Relaxed surfaces of SrBa2Pd2 (R-3)

Miller indices refer to the conventional cell with roughly a = 9.7 Å, c = 18.3 Å. A slab's termination, or an adsorbate's site, needn't be the most stable one. Unless it was free, the lattice is the bulk crystal's, which may come from another functional.

A (10-11) slab (12 Ba, 12 Pd and 6 Sr atoms), relaxed in r2SCAN:
30
Lattice="8.3819 0 0 -2.6478 7.9527 0 0 0 29.8596" pbc="T T F"
Ba 4.399 5.759 8.169
Pd 3.155 3 8.287
Ba 0.405 4.499 8.601
Sr 5.741 1.828 9.513
Ba 1.87 0.524 9.759
Pd 2.096 6.819 10.212
Pd 6.28 4.845 10.679
Sr 3.132 3.85 11.199
Pd -0.116 2.827 11.268
Pd 4.109 0.822 12.152
Ba 4.413 7.242 12.284
Sr 0.318 5.798 12.601
Ba 5.94 3.189 13.57
Ba 1.607 1.993 14.081
Pd 3.065 4.886 14.303
Pd 0.46 4.66 15.557
Ba 1.918 7.553 15.779
Ba 5.967 6.356 16.29
Sr 3.207 3.748 17.258
Ba 7.494 2.304 17.575
Pd 2.064 0.771 17.708
Pd 3.641 6.718 18.592
Sr 0.393 5.696 18.66
Pd 5.626 4.701 19.18
Pd 1.429 2.726 19.648
Ba 4.303 1.069 20.1
Sr -2.216 7.717 20.347
Ba 3.119 5.047 21.259
Pd 0.37 6.546 21.573
Ba -0.875 3.787 21.69

A (0001) slab (24 Ba, 24 Pd and 12 Sr atoms), relaxed in r2SCAN:
60
Lattice="9.8043 0 0 0 16.9816 0 0 0 28.1635" pbc="T T F"
Sr 0.142 0.024 7.899
Ba 5.9 5.556 9.134
Ba 6.92 10.807 9.084
Ba 1.645 9.003 9.216
Ba 6.359 0.777 9.343
Ba 1.178 13.51 9.392
Ba 2.426 2.791 9.494
Pd 9.126 2.437 9.838
Pd 8.093 15.187 9.777
Pd 2.586 16.426 9.857
Pd 3.915 11.235 10.046
Pd 2.959 6.268 10.133
Pd 7.675 7.891 10.062
Sr 4.956 14.201 10.294
Sr 9.725 5.586 10.411
Sr 4.876 8.5 11.536
Sr 0.019 16.977 11.596
Pd 5.765 11.523 12.115
Pd 2.256 14.707 12.1
Pd 6.736 16.159 12.123
Pd 0.833 3.074 12.213
Pd 7.081 6.233 12.234
Pd 1.821 7.744 12.203
Ba 8.333 13.403 12.608
Ba 7.446 3.041 12.711
Ba 8.667 9.098 12.715
Ba 3.791 0.507 12.751
Ba 2.512 11.432 12.756
Ba 3.566 4.977 12.853
Sr 4.892 14.097 14.041
Sr 0.01 5.715 14.122
Ba 1.336 14.835 15.31
Ba 1.111 2.323 15.413
Ba 2.39 8.38 15.407
Ba 6.039 10.713 15.449
Ba 7.26 16.771 15.452
Ba 6.374 6.409 15.556
Pd 7.625 13.578 15.929
Pd 7.97 3.653 16.041
Pd 8.942 8.289 16.049
Pd 3.081 12.068 15.961
Pd 4.069 16.738 15.95
Pd 2.646 5.105 16.064
Sr 4.883 2.835 16.568
Sr 0.027 11.312 16.627
Sr 4.981 14.226 17.753
Sr 9.75 5.611 17.87
Pd 1.943 13.544 18.03
Pd 0.987 8.577 18.118
Pd 7.032 11.921 18.101
Pd 5.58 0.393 18.325
Pd 2.316 3.386 18.306
Pd 6.613 4.625 18.387
Ba 2.477 0.039 18.67
Ba 8.347 2.054 18.82
Ba 3.724 6.302 18.772
Ba 3.257 10.809 18.947
Ba 8.807 14.256 19.029
Ba 7.786 9.005 19.079
Sr 4.76 2.806 20.265

A (11-20) slab (36 Ba, 36 Pd and 18 Sr atoms), relaxed in r2SCAN:
90
Lattice="12.8988 0 0 4.0111 16.2768 0 0 0 30.5065" pbc="T T F"
Sr 11.777 2.267 8.04
Sr 6.087 12.984 8.03
Sr 3.713 4.849 8.099
Ba 3.235 0.461 8.974
Ba 5.483 8.543 8.971
Ba 7.496 2.628 9.261
Pd 1.604 3.036 9.349
Ba 9.6 10.725 9.264
Pd 4.033 11.284 9.266
Ba 15.398 14.085 9.817
Pd 10.028 0.72 9.945
Pd 11.718 8.59 10.082
Pd 5.931 5.477 10.213
Ba 13.153 5.731 10.151
Ba 9.115 6.545 10.294
Pd 8.02 13.635 10.262
Ba 11.117 14.704 10.358
Pd 3.428 6.716 10.602
Ba 14.621 9.642 10.602
Pd 5.501 14.804 10.711
Pd 10.232 3.367 10.79
Pd 11.945 11.424 11.079
Ba 12.835 1.416 11.542
Ba 5.812 11.744 11.736
Ba 3.832 3.637 11.751
Pd 8.076 9.231 11.923
Pd 6.119 1.149 11.953
Sr 9.183 0.781 12.842
Sr 7.467 4.089 12.76
Sr 5.67 7.34 12.792
Sr 9.419 12.197 12.803
Sr 7.718 15.504 12.824
Sr 11.178 8.922 12.936
Pd 8.776 6.974 13.572
Pd 10.795 15.144 13.588
Ba 11.049 4.51 13.793
Ba 13.07 12.59 13.807
Ba 2.023 6.703 14.187
Ba 4.052 14.708 14.235
Pd 4.767 4.784 14.7
Pd 6.752 12.9 14.706
Pd 11.508 1.391 14.972
Ba 5.847 1.647 15.185
Pd 13.382 9.53 15.175
Ba 7.764 9.698 15.153
Pd 8.975 2.678 15.331
Ba 3.611 10.56 15.321
Ba 1.694 2.509 15.354
Pd 10.848 10.817 15.534
Pd 4.69 7.424 15.807
Pd 6.717 15.584 15.8
Ba 7.435 5.505 16.32
Ba 9.417 13.777 16.271
Ba 11.308 7.698 16.714
Ba 13.298 15.894 16.7
Pd 13.58 5.233 16.935
Pd 15.572 13.341 16.919
Sr 11.178 3.286 17.57
Sr 0.039 0.011 17.704
Sr 3.788 4.867 17.714
Sr 14.89 8.119 17.747
Sr 13.173 11.427 17.664
Sr 5.751 12.981 17.682
Pd 1.381 2.977 18.584
Pd 3.339 11.058 18.554
Ba 3.646 0.463 18.77
Ba 5.625 8.57 18.755
Ba 9.522 10.791 18.964
Pd 10.411 0.783 19.427
Pd 12.125 8.841 19.717
Pd 7.968 13.681 19.796
Ba 7.735 2.565 19.905
Pd 6.03 5.491 19.904
Ba 15.251 13.781 20.148
Ba 13.242 5.663 20.213
Pd 5.449 14.85 20.244
Pd 3.526 6.731 20.294
Pd 10.638 3.618 20.425
Ba 9.204 6.477 20.355
Pd 12.328 11.487 20.561
Ba 10.97 14.4 20.69
Pd 5.425 0.924 21.24
Ba 12.757 1.483 21.243
Pd 7.854 9.172 21.158
Ba 14.861 9.58 21.246
Ba 3.975 3.665 21.535
Ba 6.223 11.746 21.533
Sr 5.744 7.358 22.407
Sr 10.58 9.941 22.466
Sr 7.382 15.5 22.477
